Relaxed crystal structures

Bi2IrSe4Cl (C2/m), relaxed in optB86b-vdW:
{"group": "C2/m", "cell": {"a": 12.268, "b": 3.957, "c": 8.613, "beta": 113.95}, "sites": [["Bi", "4i", 0.1932, 0, 0.7141], ["Ir", "2a", 0, 0, 0], ["Se", "4i", 0.1505, 0, 0.3049], ["Se", "4i", 0.3844, 0, 0.0437], ["Cl", "2d", 0, 0.5, 0.5]]}

YBi2O4Cl (P4/mmm), relaxed in optB86b-vdW:
{"group": "P4/mmm", "cell": {"a": 3.87, "c": 8.904}, "sites": [["Y", "1a", 0, 0, 0], ["Bi", "2h", 0.5, 0.5, 0.2808], ["O", "4i", 0, 0.5, 0.1544], ["Cl", "1b", 0, 0, 0.5]]}

BiCH3Cl2 (Cm), relaxed in optB86b-vdW:
{"group": "Cm", "cell": {"a": 7.737, "b": 7.697, "c": 5.742, "beta": 127.96}, "sites": [["Bi", "2a", 0, 0, 0], ["Cl", "4b", 0.2529, 0.2644, 0.0687], ["C", "2a", 0.2233, 0, 0.4953], ["H", "2a", 0.3922, 0, 0.57], ["H", "4b", 0.189, 0.1177, 0.5685]]}

Bi2BrCl (C2/m), relaxed in optB86b-vdW:
{"group": "C2/m", "cell": {"a": 12.567, "b": 4.244, "c": 10.31, "beta": 109.86}, "sites": [["Bi", "4i", 0.3317, 0, 0.99], ["Bi", "4i", 0.4563, 0, 0.3015], ["Cl", "4i", 0.0705, 0, 0.2284], ["Br", "4i", 0.8282, 0, 0.3798]]}

BiSbCl2 (C2/m), relaxed in optB86b-vdW:
{"group": "C2/m", "cell": {"a": 12.456, "b": 4.116, "c": 10.457, "beta": 114.08}, "sites": [["Sb", "4i", 0.3287, 0, 0.9958], ["Bi", "4i", 0.4657, 0, 0.3058], ["Cl", "4i", 0.0843, 0, 0.2419], ["Cl", "4i", 0.8424, 0, 0.3679]]}

Bi2ClF (C2/m), relaxed in optB86b-vdW:
{"group": "C2/m", "cell": {"a": 14.349, "b": 4.236, "c": 6.829, "beta": 84.94}, "sites": [["Bi", "4i", 0.3237, 0, 0.957], ["Bi", "4i", 0.3685, 0, 0.3863], ["Cl", "4i", -0.0088, 0, 0.2531], ["F", "4i", 0.7958, 0, 0.4664]]}

BiGaCl4 (Cm), relaxed in optB86b-vdW:
{"group": "Cm", "cell": {"a": 11.853, "b": 8.733, "c": 5.567, "beta": 143.25}, "sites": [["Bi", "2a", 0, 0, 0], ["Ga", "2a", 0.3357, 0, 0.8256], ["Cl", "2a", 0.8396, 0, 0.1301], ["Cl", "2a", 0.3336, 0, 0.2254], ["Cl", "4b", 0.569, 0.1876, 0.1407]]}

Bi2ICl (Cm), relaxed in optB86b-vdW:
{"group": "Cm", "cell": {"a": 14.179, "b": 4.279, "c": 10.082, "beta": 108.56}, "sites": [["Bi", "2a", 0.3233, 0, 0.99], ["Bi", "2a", 0.6831, 0, 0.0256], ["Bi", "2a", 0.45, 0, 0.2977], ["Bi", "2a", 0.5745, 0, 0.7069], ["Cl", "2a", 0.0464, 0, 0.2104], ["Cl", "2a", 0.8505, 0, 0.3773], ["I", "2a", 0.9441, 0, 0.7875], ["I", "2a", 0.1937, 0, 0.6007]]}

Bi2BrCl (Cm), relaxed in optB86b-vdW:
{"group": "Cm", "cell": {"a": 13.391, "b": 4.205, "c": 10.066, "beta": 110.07}, "sites": [["Bi", "2a", 0.1645, 0, 0.9897], ["Bi", "2a", 0.8315, 0, 0.0137], ["Bi", "2a", 0.2139, 0, 0.3097], ["Bi", "2a", 0.7789, 0, 0.692], ["Cl", "2a", 0.5665, 0, 0.2576], ["Cl", "2a", 0.8606, 0, 0.3668], ["Br", "2a", 0.44, 0, 0.7476], ["Br", "2a", 0.1179, 0, 0.6193]]}

AgBiSCl2 (Cmcm), relaxed in optB86b-vdW:
{"group": "Cmcm", "cell": {"a": 4.005, "b": 13.7, "c": 8.71}, "sites": [["Ag", "4a", 0, 0, 0], ["Bi", "4c", 0, 0.2872, 0.25], ["S", "4c", 0, 0.919, 0.25], ["Cl", "8f", 0, 0.6577, 0.0642]]}
